Relaxed structures from a DFT study of the etch step (*Si)2(*SiH)Si(OCH3) + H2O(g) → (*Si)2Si(OCH3)(OH) + *SiH2 (H2O breaking the Si-Si dimer bond) on Si(100)-(2×1), with one H on each dimer atom

They can include metastable forms, forms that only their symmetry keeps from distorting, and reference structures, such as a clean host or a free molecule. Many lattices were held, and may come from another functional. Learned potentials proposed many of the starting structures, and made any amorphous part.

A slab (1 C, 28 H, 2 O and 56 Si atoms), relaxed in r2SCAN+rVV10 with the first 32 atoms held:
87
Lattice="10.8715 0 0 0 10.8715 0 0 0 25" pbc="T T F"
H 0.806 0.806 6.005
H 6.239 0.804 6
H 1.912 1.912 6.005
H 7.35 1.914 6
H 3.524 3.524 6.005
H 8.957 3.522 6
H 4.63 4.63 6.005
H 10.068 4.632 6
H 0.804 6.239 6
H 6.242 6.242 6.005
H 7.348 7.348 6.005
H 1.914 7.35 6
H 3.522 8.957 6
H 8.959 8.959 6.005
H 4.632 10.068 6
H 10.066 10.066 6.005
Si 0 0 6.928
Si 5.436 0 6.928
Si 2.718 2.718 6.928
Si 8.154 2.718 6.928
Si 0 5.436 6.928
Si 5.436 5.436 6.928
Si 2.718 8.154 6.928
Si 8.154 8.154 6.928
Si 4.077 1.359 8.287
Si 9.513 1.359 8.287
Si 1.359 4.077 8.287
Si 6.795 4.077 8.287
Si 4.077 6.795 8.287
Si 9.513 6.795 8.287
Si 1.359 9.513 8.287
Si 6.795 9.513 8.287
Si 8.129 0.025 9.642
Si -0.001 2.733 9.644
Si 5.46 2.693 9.645
Si 8.16 5.419 9.638
Si 2.693 5.461 9.645
Si 0.022 8.132 9.64
Si 5.421 8.154 9.643
Si 2.735 10.866 9.64
Si 4.077 4.078 10.918
Si 9.511 9.512 10.913
Si 1.392 1.385 10.962
Si 9.514 4.079 11.033
Si 6.772 6.761 10.957
Si 4.075 9.51 11.033
Si 6.795 1.36 11.086
Si 1.355 6.799 11.081
Si 0.006 0.004 12.226
Si 8.146 8.147 12.224
Si 2.76 2.765 12.305
Si 5.4 5.389 12.3
Si 8.183 2.741 12.447
Si 10.834 5.436 12.446
Si 2.723 8.187 12.447
Si 5.416 10.841 12.444
Si 9.588 1.288 13.701
Si 4.03 1.396 13.739
Si 1.374 4.036 13.722
Si 4.133 6.774 13.712
Si 9.426 6.868 13.714
Si 6.865 9.438 13.702
Si 1.278 9.588 13.717
Si 6.758 4.121 13.75
Si 2.204 0.505 14.939
Si 0.496 2.21 14.936
Si 5.947 7.656 14.935
Si 10.35 8.661 14.92
Si 8.662 10.364 14.905
Si 5.69 2.459 15.024
Si 2.718 5.445 15.024
Si 7.647 5.946 14.951
H 6.735 1.395 15.113
O 1.7 6.364 15.941
O 3.753 4.617 16.015
H 2.56 0.132 16.343
H 0.119 2.569 16.337
H 5.579 8.044 16.33
H 10.657 8.336 16.338
H 8.308 10.72 16.31
H 5.358 2.766 16.436
H 8.03 5.596 16.351
H 2.465 8.231 16.457
H 3.375 3.947 16.595
C 2.244 7.259 16.915
H 3.161 6.858 17.358
H 1.499 7.401 17.698

A slab (1 C, 28 H, 2 O and 56 Si atoms), relaxed in r2SCAN+rVV10 with the first 32 atoms held:
87
Lattice="10.8715 0 0 0 10.8715 0 0 0 25" pbc="T T F"
H 0.806 0.806 6.006
H 6.239 0.804 6
H 1.912 1.912 6.006
H 7.35 1.914 6
H 3.524 3.524 6.006
H 8.957 3.522 6
H 4.63 4.63 6.006
H 10.068 4.632 6
H 0.804 6.239 6
H 6.242 6.242 6.006
H 7.348 7.348 6.006
H 1.914 7.35 6
H 3.522 8.957 6
H 8.959 8.959 6.006
H 4.632 10.068 6
H 10.066 10.066 6.006
Si 0 0 6.928
Si 5.436 0 6.928
Si 2.718 2.718 6.928
Si 8.154 2.718 6.928
Si 0 5.436 6.928
Si 5.436 5.436 6.928
Si 2.718 8.154 6.928
Si 8.154 8.154 6.928
Si 4.077 1.359 8.287
Si 9.513 1.359 8.287
Si 1.359 4.077 8.287
Si 6.795 4.077 8.287
Si 4.077 6.795 8.287
Si 9.513 6.795 8.287
Si 1.359 9.513 8.287
Si 6.795 9.513 8.287
Si 8.13 0.024 9.643
Si 0 2.734 9.644
Si 5.46 2.694 9.645
Si 8.158 5.42 9.641
Si 2.693 5.46 9.645
Si 0.022 8.13 9.64
Si 5.422 8.155 9.644
Si 2.735 10.866 9.639
Si 4.075 4.076 10.92
Si 9.51 9.511 10.914
Si 1.392 1.381 10.959
Si 9.516 4.081 11.034
Si 6.767 6.761 10.964
Si 4.076 9.512 11.033
Si 6.795 1.359 11.087
Si 1.355 6.8 11.082
Si 0.005 0.006 12.224
Si 8.147 8.147 12.229
Si 2.763 2.754 12.303
Si 5.388 5.393 12.308
Si 8.184 2.741 12.444
Si 2.718 8.192 12.447
Si 5.413 10.843 12.448
Si 10.839 5.432 12.451
Si 9.588 1.289 13.701
Si 1.38 4.02 13.718
Si 6.754 4.121 13.742
Si 4.116 6.781 13.726
Si 9.435 6.874 13.721
Si 6.865 9.439 13.706
Si 1.282 9.597 13.715
Si 4.029 1.393 13.752
Si 0.496 2.203 14.938
Si 7.644 5.947 14.943
Si 5.942 7.658 14.939
Si 10.362 8.677 14.922
Si 8.66 10.367 14.908
Si 2.205 0.503 14.953
Si 5.692 2.46 15.025
Si 2.706 5.438 15.029
H 6.755 1.415 15.114
O 1.778 6.454 15.942
O 3.539 4.415 16.027
H 0.109 2.569 16.334
H 8.015 5.593 16.348
H 5.58 8.033 16.338
H 10.685 8.374 16.342
H 8.309 10.722 16.314
H 2.555 0.118 16.352
H 5.384 2.794 16.436
H 10.804 5.608 16.422
H 4.203 4.801 16.607
C 0.872 5.905 16.903
H 1.306 5.033 17.405
H 0.658 6.676 17.644
